Relaxed crystal structures

Ge4SbTe3 (R-3m), relaxed in r2SCAN+rVV10:
{"group": "R-3m", "cell": {"a": 7.92, "c": 24.419}, "sites": [["Ge", "6c", 0, 0, 0.201], ["Ge", "18h", 0.4966, 0.5034, 0.2077], ["Sb", "6c", 0, 0, 0.3973], ["Te", "18h", 0.499, 0.501, 0.4008]]}

Ge7SbTe6 (R-3), relaxed in r2SCAN+rVV10:
{"group": "R-3", "cell": {"a": 10.481, "c": 24.904}, "sites": [["Ge", "6c", 0, 0, 0.205], ["Ge", "18f", 0.1495, 0.4375, 0.207], ["Ge", "18f", 0.8616, 0.5713, 0.2033], ["Sb", "6c", 0, 0, 0.3972], ["Te", "18f", 0.1428, 0.4283, 0.402], ["Te", "18f", 0.8579, 0.5699, 0.4027]]}

BiGe16Te15 (R-3m), relaxed in r2SCAN+rVV10:
{"group": "R-3m", "cell": {"a": 15.994, "c": 24.963}, "sites": [["Ge", "6c", 0, 0, 0.2036], ["Ge", "18h", 0.4979, 0.5021, 0.2024], ["Ge", "18h", 0.2525, 0.7475, 0.2057], ["Ge", "18h", 0.7497, 0.2503, 0.2048], ["Ge", "36i", 0.2508, 0.0008, 0.2039], ["Bi", "6c", 0, 0, 0.3945], ["Te", "18h", 0.4999, 0.5001, 0.4026], ["Te", "18h", 0.2501, 0.7499, 0.4034], ["Te", "18h", 0.7507, 0.2493, 0.4031], ["Te", "36i", 0.2501, -0.0005, 0.4034]]}

Ge3SiTe4 (R-3m), relaxed in r2SCAN+rVV10:
{"group": "R-3m", "cell": {"a": 7.946, "c": 24.434}, "sites": [["Si", "6c", 0, 0, 0.2038], ["Ge", "18h", 0.5018, 0.4982, 0.2021], ["Te", "6c", 0, 0, 0.4035], ["Te", "18h", 0.4968, 0.5032, 0.4034]]}

Ge6SiTe7 (R-3), relaxed in r2SCAN+rVV10:
{"group": "R-3", "cell": {"a": 10.551, "c": 24.532}, "sites": [["Si", "6c", 0, 0, 0.2036], ["Ge", "18f", 0.1434, 0.4288, 0.2035], ["Ge", "18f", 0.8501, 0.5643, 0.2022], ["Te", "6c", 0, 0, 0.4017], ["Te", "18f", 0.1469, 0.435, 0.4046], ["Te", "18f", 0.856, 0.572, 0.4022]]}

SnGe3Te4 (R-3m), relaxed in r2SCAN+rVV10:
{"group": "R-3m", "cell": {"a": 8.154, "c": 25.068}, "sites": [["Sn", "6c", 0, 0, 0.202], ["Ge", "18h", 0.4988, 0.5012, 0.2068], ["Te", "6c", 0, 0, 0.4004], ["Te", "18h", 0.5053, 0.4947, 0.4009]]}

CuGe6Te7 (R-3), relaxed in r2SCAN+rVV10:
{"group": "R-3", "cell": {"a": 10.538, "c": 24.8}, "sites": [["Cu", "6c", 0, 0, 0.2481], ["Ge", "18f", 0.1431, 0.4273, 0.2064], ["Ge", "18f", 0.8654, 0.5776, 0.2032], ["Te", "6c", 0, 0, 0.4019], ["Te", "18f", 0.1305, 0.4147, 0.399], ["Te", "18f", 0.8584, 0.5663, 0.4037]]}

CuGe6Te7 (P-1), relaxed in r2SCAN+rVV10:
{"group": "P-1", "cell": {"a": 10.574, "b": 10.564, "c": 8.573, "alpha": 95.5, "beta": 74.7, "gamma": 120.16}, "sites": [["Cu", "2i", 0.0431, 0.1083, 0.2324], ["Ge", "2i", 0.2109, 0.541, 0.1159], ["Ge", "2i", 0.6347, 0.8273, 0.1084], ["Ge", "2i", 0.3514, 0.9695, 0.1195], ["Ge", "2i", 0.9317, 0.6787, 0.1139], ["Ge", "2i", 0.498, 0.4007, 0.115], ["Ge", "2i", 0.7798, 0.2525, 0.116], ["Te", "2i", 0.3603, 0.7724, 0.2942], ["Te", "2i", 0.2275, 0.3566, 0.297], ["Te", "2i", 0.7776, 0.0537, 0.2912], ["Te", "2i", 0.0739, 0.9033, 0.2988], ["Te", "2i", 0.5002, 0.2037, 0.2951], ["Te", "2i", 0.928, 0.4797, 0.2967], ["Te", "2i", 0.6539, 0.6362, 0.2864]]}

CuGe6Te7 (R3), relaxed in r2SCAN+rVV10:
{"group": "R3", "cell": {"a": 10.886, "c": 10.99}, "sites": [["Cu", "3a", 0, 0, 0.94], ["Ge", "9b", 0.1406, 0.4289, 0.0021], ["Ge", "9b", 0.8598, 0.5709, 0.002], ["Te", "3a", 0, 0, 0.5359], ["Te", "9b", 0.1411, 0.4251, 0.539], ["Te", "9b", 0.8565, 0.5697, 0.5333]]}
